Relaxed surfaces of HgAl2Se4 (I-4)

Miller indices refer to the conventional cell with roughly a = 5.7 Å, c = 10.7 Å. A slab's termination, or an adsorbate's site, needn't be the most stable one. Unless it was free, the lattice is the bulk crystal's, which may come from another functional.

A (100) slab (8 Al, 4 Hg and 16 Se atoms), relaxed in r2SCAN:
28
Lattice="5.8136 0 0 0 10.8368 0 0 0 26.0073" pbc="T T F"
Se 1.059 6.609 6.945
Se 4.37 9.487 7.249
Al 0.038 8.075 8.438
Hg 2.753 6.191 8.691
Al 3.28 10.376 9.039
Se 4.235 1.49 9.949
Se 1.47 9.313 10.02
Se 1.414 3.949 10.153
Se 4.593 6.947 10.25
Al 2.869 2.712 11.547
Al 0.029 5.304 11.51
Hg 5.8 0.071 11.646
Se 1.307 6.883 12.838
Se 4.49 3.89 12.894
Se 4.23 9.308 13.114
Se 1.6 1.465 13.169
Hg 2.921 5.489 14.361
Al 0.038 8.13 14.46
Al 2.878 10.722 14.497
Se 4.127 1.529 15.757
Se 1.493 9.368 15.854
Se 1.437 3.895 15.987
Se 4.485 6.909 16.058
Al 5.441 4.957 16.968
Hg 0.153 0.772 17.317
Al 2.869 2.656 17.569
Se 4.351 4.069 18.759
Se 1.848 1.19 19.063

A (211) slab (10 Al, 5 Hg and 20 Se atoms), relaxed in r2SCAN with the first 13 atoms held:
35
Lattice="6.8013 0 0 -0.6526 10.6502 0 0 0 26.649" pbc="T T F"
Se 3.824 9.623 11.101
Al 5.233 5.249 11.494
Se 3.012 6.016 11.995
Hg 4.317 1.434 12.126
Se 1.792 2.24 12.459
Se 0.533 9.158 12.951
Al 1.832 4.456 13.39
Se 6.308 5.015 13.629
Al 0.916 0.641 14.022
Se 5.497 1.408 14.523
Hg 6.149 7.477 14.654
Se 3.624 8.283 14.987
Se 3.018 4.551 15.479
Se 4.423 0.887 7.45
Se 3.014 7.72 7.623
Se 1.647 3.775 7.987
Hg 0.069 1.705 8.147
Al 3.488 2.644 8.726
Al 2.912 9.659 8.869
Se 0.695 10.463 9.492
Hg 2.01 6.453 9.575
Se 6.131 6.811 9.921
Se 5.225 3.169 10.255
Al 6.135 9.016 10.885
Al 3.701 10.469 15.977
Se 2.02 0.419 16.127
Al 2.774 6.675 16.586
Se 0.528 7.452 17.096
Hg 2.174 2.81 17.416
Se 6.335 3.563 17.524
Al 5.82 5.799 17.83
Se 4.735 10.51 18.08
Al 4.842 2.037 18.589
Se 3.855 6.586 18.672
Se 3.084 2.774 19.814

A (100) slab (12 Al, 6 Hg and 24 Se atoms), relaxed in r2SCAN with the first 18 atoms held:
42
Lattice="5.8136 0 0 0 10.8368 0 0 0 31.8209" pbc="T T F"
Se 4.48 3.934 12.89
Se 1.34 6.903 12.884
Se 1.567 1.485 13.124
Se 4.24 9.352 13.117
Al 2.907 0 14.457
Hg 2.907 5.418 14.457
Al 0 8.128 14.457
Se 4.247 1.485 15.79
Se 1.573 9.352 15.797
Se 1.333 3.934 16.024
Se 4.474 6.903 16.031
Hg 0 0 17.364
Al 2.907 2.709 17.364
Al 0 5.418 17.364
Se 4.48 3.934 18.704
Se 1.34 6.903 18.697
Se 1.567 1.485 18.937
Se 4.24 9.352 18.931
Se 1.071 6.629 6.946
Se 4.38 9.51 7.244
Al 0.043 8.093 8.435
Hg 2.759 6.218 8.702
Al 3.285 10.413 9.024
Se 4.226 1.535 9.931
Se 1.488 9.33 10.01
Se 1.407 4.002 10.156
Se 4.6 6.986 10.257
Al 2.866 2.762 11.54
Al 0.043 5.359 11.538
Hg 5.79 0.073 11.582
Hg 2.93 5.491 20.239
Al 0.041 8.18 20.281
Al 2.864 10.777 20.283
Se 4.121 1.568 21.564
Se 1.5 9.42 21.665
Se 1.419 3.911 21.81
Se 4.494 6.953 21.89
Al 5.436 4.995 22.797
Hg 0.148 0.8 23.119
Al 2.864 2.675 23.386
Se 4.341 4.091 24.577
Se 1.836 1.211 24.874
